Relaxed crystal structures

CrSnS3 (R-3), relaxed in r2SCAN+rVV10:
{"group": "R-3", "cell": {"a": 6.19, "c": 37.791}, "sites": [["Cr", "6c", 0, 0, 0.0897], ["Cr", "6c", 0, 0, 0.4239], ["Sn", "6c", 0, 0, 0.2322], ["Sn", "6c", 0, 0, 0.3227], ["S", "18f", 0.0001, 0.6593, 0.2788], ["S", "18f", 0.0018, 0.6343, 0.7931]]}

RhSiS3 (R-3), relaxed in r2SCAN+rVV10:
{"group": "R-3", "cell": {"a": 5.88, "c": 18.383}, "sites": [["Rh", "6c", 0, 0, 0.1658], ["Si", "6c", 0, 0, 0.4397], ["S", "18f", 0.0035, 0.3634, 0.4183]]}
